Relaxed point defects in TiSn2O6 (P-421m)

Each is one defect in a periodic cell, named by the atoms that it adds and removes. Nearby atoms may have rearranged, and its site needn't be the most stable one. Unless it was free, the lattice is the bulk crystal's, which may come from another functional.

One O vacancy (O59Sn20Ti10), relaxed in r2SCAN:
89
Lattice="4.7017 0 9.39 -9.4035 -4.7017 0 23.5087 0 0" pbc="T T T"
O -6.119 -3.777 0.68
O -1.422 -3.768 0.695
O 7.982 -3.76 0.698
O 12.675 -3.788 0.685
Ti 0.001 -2.317 0.729
Ti 4.813 -2.261 0.742
Ti 9.427 -2.311 0.71
Ti 14.181 -2.277 0.726
Ti 18.843 -2.316 0.729
O 1.415 -0.957 0.686
O 6.135 -0.931 0.7
O 10.82 -0.926 0.687
O 15.505 -0.934 0.698
O 20.208 -0.941 0.681
O 3.298 -3.757 0.773
O -3.799 -3.254 2.249
O 14.989 -3.27 2.217
O 5.608 -3.242 2.25
O -0.908 -1.467 2.24
O 13.168 -1.471 2.233
O 17.909 -1.46 2.245
O 3.817 -1.445 2.244
Sn -2.338 -4.695 2.3
O 0.884 -3.27 2.251
O 10.274 -3.262 2.253
O 8.49 -1.466 2.258
Sn 2.353 -0.005 2.276
Sn 11.697 -0.048 2.334
Sn 16.452 -0.01 2.289
Sn 21.13 -0.012 2.274
Sn 14.069 -2.387 3.847
O 15.499 -0.954 3.848
O -1.44 -3.793 3.91
O 3.233 -3.805 3.899
O 12.645 -3.815 3.873
O 17.366 -3.799 3.887
Sn -0.002 -2.358 3.878
Sn 4.685 -2.367 3.877
Sn 9.342 -2.415 3.888
Sn 18.803 -2.358 3.88
O 1.445 -0.935 3.872
O 6.135 -0.923 3.894
O 10.777 -0.948 3.915
O 20.239 -0.919 3.902
O 7.906 -3.854 3.954
O 14.991 -3.31 5.445
O 13.137 -1.469 5.448
Sn 11.772 -4.687 5.52
O 0.907 -3.27 5.5
O 5.584 -3.283 5.503
O 10.3 -3.281 5.512
O 19.723 -3.266 5.501
O 8.464 -1.468 5.512
O 17.88 -1.465 5.507
O 3.789 -1.439 5.495
O 22.605 -1.433 5.497
Sn 7.043 -0.013 5.517
Sn 11.715 -0.035 5.512
Sn 25.844 -0.018 5.504
Sn 16.319 -0.139 5.573
Sn 14.316 -2.135 7.045
O -1.445 -3.806 7.144
O 3.256 -3.813 7.126
O 17.353 -3.791 7.131
O 12.71 -3.739 7.147
Sn 9.392 -2.363 7.109
Sn 0.012 -2.341 7.108
Sn 4.71 -2.338 7.104
Sn 18.833 -2.332 7.106
O 6.155 -0.899 7.145
O 20.281 -0.88 7.142
O 24.972 -0.907 7.14
O 7.893 -3.861 7.158
O 10.839 -0.9 7.157
Ti 2.404 -4.653 8.631
Ti 11.871 -4.601 8.593
Ti -2.325 -4.68 8.661
Ti 16.484 -4.624 8.656
O 0.944 -3.289 8.7
O 5.641 -3.337 8.671
O 10.331 -3.287 8.698
O 15.062 -3.252 8.691
O 19.737 -3.282 8.694
O 3.777 -1.431 8.699
O 8.459 -1.441 8.703
O 13.195 -1.382 8.693
O 17.83 -1.406 8.669
O 22.578 -1.402 8.697
Ti 7.194 -4.556 8.794
